Relaxed surfaces of Ni2Ge (Pnma)

Miller indices refer to the conventional cell with roughly a = 5.1 Å, b = 3.8 Å, c = 7.2 Å. A slab's termination, or an adsorbate's site, needn't be the most stable one. Unless it was free, the lattice is the bulk crystal's, which may come from another functional.

A (100) slab (8 Ge and 16 Ni atoms), relaxed in r2SCAN:
24
Lattice="3.7885 0 0 0 7.1889 0 0 0 23.7178" pbc="T T F"
Ni 0.947 5.803 7.274
Ge 2.841 4.513 7.63
Ge 0.947 0.894 7.742
Ni 0.947 3.245 7.952
Ni 2.841 6.794 8.495
Ni 2.841 2.046 9.033
Ni 0.947 5.137 9.641
Ni 0.947 0.472 10.123
Ge 0.947 2.837 10.309
Ge 2.841 6.348 10.762
Ni 2.841 4.037 11.082
Ni 2.841 1.465 11.563
Ni 0.947 5.724 12.155
Ni 0.947 3.152 12.636
Ge 0.947 0.841 12.956
Ge 2.841 4.352 13.408
Ni 2.841 6.717 13.594
Ni 2.841 2.052 14.076
Ni 0.947 5.142 14.684
Ni 0.947 0.395 15.223
Ni 2.841 3.944 15.766
Ge 2.841 6.295 15.976
Ge 0.947 2.675 16.087
Ni 2.841 1.386 16.444

A (100) slab with H added as an adsorbate (16 Ge, 1 H and 32 Ni atoms), relaxed in r2SCAN with the first 32 atoms held:
49
Lattice="-7.5771 0 0 -3.7885 -7.1889 0 0 0 23.7178" pbc="T T F"
Ni -6.63 -1.386 6.024
Ni -2.841 -1.386 6.024
Ge -8.524 -2.675 6.38
Ge -4.736 -2.675 6.38
Ge -10.418 -6.295 6.492
Ge -6.63 -6.295 6.492
Ni -6.63 -3.944 6.702
Ni -2.841 -3.944 6.702
Ni -4.736 -0.395 7.245
Ni -0.947 -0.395 7.245
Ni -8.524 -5.142 7.783
Ni -4.736 -5.142 7.783
Ni -6.63 -2.052 8.391
Ni -2.841 -2.052 8.391
Ni -10.418 -6.717 8.873
Ni -6.63 -6.717 8.873
Ge -6.63 -4.352 9.059
Ge -2.841 -4.352 9.059
Ge -4.736 -0.841 9.512
Ge -0.947 -0.841 9.512
Ni -8.524 -3.152 9.832
Ni -4.736 -3.152 9.832
Ni -8.524 -5.724 10.313
Ni -4.736 -5.724 10.313
Ni -6.63 -1.465 10.905
Ni -2.841 -1.465 10.905
Ni -6.63 -4.037 11.386
Ni -2.841 -4.037 11.386
Ge -10.418 -6.348 11.706
Ge -6.63 -6.348 11.706
Ge -8.524 -2.837 12.158
Ge -4.736 -2.837 12.158
Ni -4.736 -0.47 12.361
Ni -0.947 -0.484 12.362
Ni -8.524 -5.123 12.819
Ni -4.735 -5.112 12.816
Ni -6.598 -2.08 13.434
Ni -2.873 -2.079 13.434
Ni -10.438 -6.818 13.979
Ni -6.61 -6.817 13.978
Ni -8.525 -3.187 14.517
Ge -6.663 -4.523 14.615
Ge -2.809 -4.525 14.616
Ni -4.735 -3.256 14.687
Ge -4.736 -0.905 14.756
Ge -0.947 -0.843 14.769
Ni -8.524 -5.808 15.167
Ni -4.736 -5.699 15.261
H -4.735 -4.236 16.014

A (100) slab with H added as an adsorbate (16 Ge, 1 H and 32 Ni atoms), relaxed in r2SCAN with the first 32 atoms held:
49
Lattice="-7.5771 0 0 -3.7885 -7.1889 0 0 0 23.7178" pbc="T T F"
Ni -6.63 -1.386 6.024
Ni -2.841 -1.386 6.024
Ge -8.524 -2.675 6.38
Ge -4.736 -2.675 6.38
Ge -10.418 -6.295 6.492
Ge -6.63 -6.295 6.492
Ni -6.63 -3.944 6.702
Ni -2.841 -3.944 6.702
Ni -4.736 -0.395 7.245
Ni -0.947 -0.395 7.245
Ni -8.524 -5.142 7.783
Ni -4.736 -5.142 7.783
Ni -6.63 -2.052 8.391
Ni -2.841 -2.052 8.391
Ni -10.418 -6.717 8.873
Ni -6.63 -6.717 8.873
Ge -6.63 -4.352 9.059
Ge -2.841 -4.352 9.059
Ge -4.736 -0.841 9.512
Ge -0.947 -0.841 9.512
Ni -8.524 -3.152 9.832
Ni -4.736 -3.152 9.832
Ni -8.524 -5.724 10.313
Ni -4.736 -5.724 10.313
Ni -6.63 -1.465 10.905
Ni -2.841 -1.465 10.905
Ni -6.63 -4.037 11.386
Ni -2.841 -4.037 11.386
Ge -10.418 -6.348 11.706
Ge -6.63 -6.348 11.706
Ge -8.524 -2.837 12.158
Ge -4.736 -2.837 12.158
Ni -4.763 -0.473 12.347
Ni -0.92 -0.473 12.347
Ni -8.486 -5.14 12.809
Ni -4.773 -5.14 12.809
Ni -2.841 -1.95 13.336
Ni -6.63 -2.157 13.499
Ni -6.63 -6.775 13.943
Ni -10.418 -6.749 14.002
Ni -8.717 -3.287 14.566
Ni -4.543 -3.287 14.566
H -2.841 -2.961 14.605
Ge -6.63 -4.397 14.651
Ge -4.752 -0.89 14.715
Ge -0.931 -0.89 14.715
Ni -8.432 -5.794 15.198
Ni -4.828 -5.794 15.198
Ge -2.841 -4.789 15.469

A (100) slab with H added as an adsorbate (16 Ge, 1 H and 32 Ni atoms), relaxed in r2SCAN with the first 32 atoms held:
49
Lattice="-7.5771 0 0 -3.7885 -7.1889 0 0 0 23.7178" pbc="T T F"
Ni -6.63 -1.386 6.024
Ni -2.841 -1.386 6.024
Ge -8.524 -2.675 6.38
Ge -4.736 -2.675 6.38
Ge -10.418 -6.295 6.492
Ge -6.63 -6.295 6.492
Ni -6.63 -3.944 6.702
Ni -2.841 -3.944 6.702
Ni -4.736 -0.395 7.245
Ni -0.947 -0.395 7.245
Ni -8.524 -5.142 7.783
Ni -4.736 -5.142 7.783
Ni -6.63 -2.052 8.391
Ni -2.841 -2.052 8.391
Ni -10.418 -6.717 8.873
Ni -6.63 -6.717 8.873
Ge -6.63 -4.352 9.059
Ge -2.841 -4.352 9.059
Ge -4.736 -0.841 9.512
Ge -0.947 -0.841 9.512
Ni -8.524 -3.152 9.832
Ni -4.736 -3.152 9.832
Ni -8.524 -5.724 10.313
Ni -4.736 -5.724 10.313
Ni -6.63 -1.465 10.905
Ni -2.841 -1.465 10.905
Ni -6.63 -4.037 11.386
Ni -2.841 -4.037 11.386
Ge -10.418 -6.348 11.706
Ge -6.63 -6.348 11.706
Ge -8.524 -2.837 12.158
Ge -4.736 -2.837 12.158
Ni -4.736 -0.476 12.32
Ni -0.947 -0.472 12.364
Ni -8.524 -5.143 12.832
Ni -4.736 -5.15 12.843
Ni -6.634 -2.041 13.433
Ni -2.837 -2.041 13.433
Ni -10.423 -6.78 13.96
Ni -6.625 -6.78 13.96
Ni -8.524 -3.242 14.532
Ni -4.736 -3.227 14.529
Ge -4.736 -0.885 14.689
Ge -0.947 -0.884 14.745
Ge -6.614 -4.513 14.848
Ge -2.857 -4.513 14.848
Ni -8.524 -5.791 15.182
Ni -4.736 -5.803 15.249
H -4.736 -5.942 16.706

A (100) slab with S added as an adsorbate (16 Ge, 32 Ni and 1 S atoms), relaxed in r2SCAN with the first 32 atoms held:
49
Lattice="-7.5771 0 0 -3.7885 -7.1889 0 0 0 23.7178" pbc="T T F"
Ni -6.63 -1.386 6.024
Ni -2.841 -1.386 6.024
Ge -8.524 -2.675 6.38
Ge -4.736 -2.675 6.38
Ge -10.418 -6.295 6.492
Ge -6.63 -6.295 6.492
Ni -6.63 -3.944 6.702
Ni -2.841 -3.944 6.702
Ni -4.736 -0.395 7.245
Ni -0.947 -0.395 7.245
Ni -8.524 -5.142 7.783
Ni -4.736 -5.142 7.783
Ni -6.63 -2.052 8.391
Ni -2.841 -2.052 8.391
Ni -10.418 -6.717 8.873
Ni -6.63 -6.717 8.873
Ge -6.63 -4.352 9.059
Ge -2.841 -4.352 9.059
Ge -4.736 -0.841 9.512
Ge -0.947 -0.841 9.512
Ni -8.524 -3.152 9.832
Ni -4.736 -3.152 9.832
Ni -8.524 -5.724 10.313
Ni -4.736 -5.724 10.313
Ni -6.63 -1.465 10.905
Ni -2.841 -1.465 10.905
Ni -6.63 -4.037 11.386
Ni -2.841 -4.037 11.386
Ge -10.418 -6.348 11.706
Ge -6.63 -6.348 11.706
Ge -8.524 -2.837 12.158
Ge -4.736 -2.837 12.158
Ni -4.721 -0.47 12.341
Ni -0.962 -0.47 12.341
Ni -8.522 -5.131 12.865
Ni -4.738 -5.131 12.865
Ni -6.63 -1.967 13.431
Ni -2.841 -2.093 13.466
Ni -10.418 -6.758 13.945
Ni -6.63 -6.777 14.007
Ge -2.841 -4.374 14.489
Ni -8.422 -3.224 14.532
Ni -4.838 -3.224 14.532
Ge -4.698 -0.888 14.704
Ge -0.985 -0.888 14.704
Ge -6.63 -4.631 14.837
Ni -8.632 -5.824 15.335
Ni -4.628 -5.824 15.335
S -10.418 -5.72 16.55

A (100) slab with S added as an adsorbate (16 Ge, 32 Ni and 1 S atoms), relaxed in r2SCAN with the first 32 atoms held:
49
Lattice="-7.5771 0 0 -3.7885 -7.1889 0 0 0 23.7178" pbc="T T F"
Ni -6.63 -1.386 6.024
Ni -2.841 -1.386 6.024
Ge -8.524 -2.675 6.38
Ge -4.736 -2.675 6.38
Ge -10.418 -6.295 6.492
Ge -6.63 -6.295 6.492
Ni -6.63 -3.944 6.702
Ni -2.841 -3.944 6.702
Ni -4.736 -0.395 7.245
Ni -0.947 -0.395 7.245
Ni -8.524 -5.142 7.783
Ni -4.736 -5.142 7.783
Ni -6.63 -2.052 8.391
Ni -2.841 -2.052 8.391
Ni -10.418 -6.717 8.873
Ni -6.63 -6.717 8.873
Ge -6.63 -4.352 9.059
Ge -2.841 -4.352 9.059
Ge -4.736 -0.841 9.512
Ge -0.947 -0.841 9.512
Ni -8.524 -3.152 9.832
Ni -4.736 -3.152 9.832
Ni -8.524 -5.724 10.313
Ni -4.736 -5.724 10.313
Ni -6.63 -1.465 10.905
Ni -2.841 -1.465 10.905
Ni -6.63 -4.037 11.386
Ni -2.841 -4.037 11.386
Ge -10.418 -6.348 11.706
Ge -6.63 -6.348 11.706
Ge -8.524 -2.837 12.158
Ge -4.736 -2.837 12.158
Ni -4.736 -0.463 12.343
Ni -0.947 -0.479 12.324
Ni -4.736 -5.148 12.818
Ni -8.524 -5.096 12.898
Ni -6.64 -2.08 13.428
Ni -2.831 -2.08 13.428
Ni -10.394 -6.82 13.965
Ni -6.654 -6.82 13.965
Ni -4.736 -3.244 14.522
Ge -6.625 -4.54 14.705
Ge -2.846 -4.54 14.705
Ni -8.524 -3.198 14.688
Ge -4.736 -0.911 14.728
Ge -0.947 -0.861 14.703
Ni -4.736 -5.792 15.182
Ni -8.524 -5.82 15.331
S -8.524 -4.138 16.664

A (100) slab (16 Ge and 32 Ni atoms), relaxed in r2SCAN with the first 32 atoms held:
48
Lattice="-7.5771 0 0 -3.7885 -7.1889 0 0 0 23.7178" pbc="T T F"
Ni -6.63 -1.386 6.024
Ni -2.841 -1.386 6.024
Ge -8.524 -2.675 6.38
Ge -4.736 -2.675 6.38
Ge -10.418 -6.295 6.492
Ge -6.63 -6.295 6.492
Ni -6.63 -3.944 6.702
Ni -2.841 -3.944 6.702
Ni -4.736 -0.395 7.245
Ni -0.947 -0.395 7.245
Ni -8.524 -5.142 7.783
Ni -4.736 -5.142 7.783
Ni -6.63 -2.052 8.391
Ni -2.841 -2.052 8.391
Ni -10.418 -6.717 8.873
Ni -6.63 -6.717 8.873
Ge -6.63 -4.352 9.059
Ge -2.841 -4.352 9.059
Ge -4.736 -0.841 9.512
Ge -0.947 -0.841 9.512
Ni -8.524 -3.152 9.832
Ni -4.736 -3.152 9.832
Ni -8.524 -5.724 10.313
Ni -4.736 -5.724 10.313
Ni -6.63 -1.465 10.905
Ni -2.841 -1.465 10.905
Ni -6.63 -4.037 11.386
Ni -2.841 -4.037 11.386
Ge -10.418 -6.348 11.706
Ge -6.63 -6.348 11.706
Ge -8.524 -2.837 12.158
Ge -4.736 -2.837 12.158
Ni -4.735 -0.472 12.349
Ni -0.948 -0.472 12.349
Ni -8.525 -5.136 12.827
Ni -4.735 -5.136 12.827
Ni -6.63 -2.051 13.432
Ni -2.841 -2.052 13.433
Ni -10.418 -6.793 13.974
Ni -6.63 -6.792 13.974
Ni -8.523 -3.242 14.519
Ni -4.737 -3.242 14.519
Ge -4.735 -0.892 14.729
Ge -0.947 -0.892 14.729
Ge -6.63 -4.511 14.842
Ge -2.841 -4.509 14.833
Ni -8.525 -5.8 15.196
Ni -4.735 -5.8 15.196
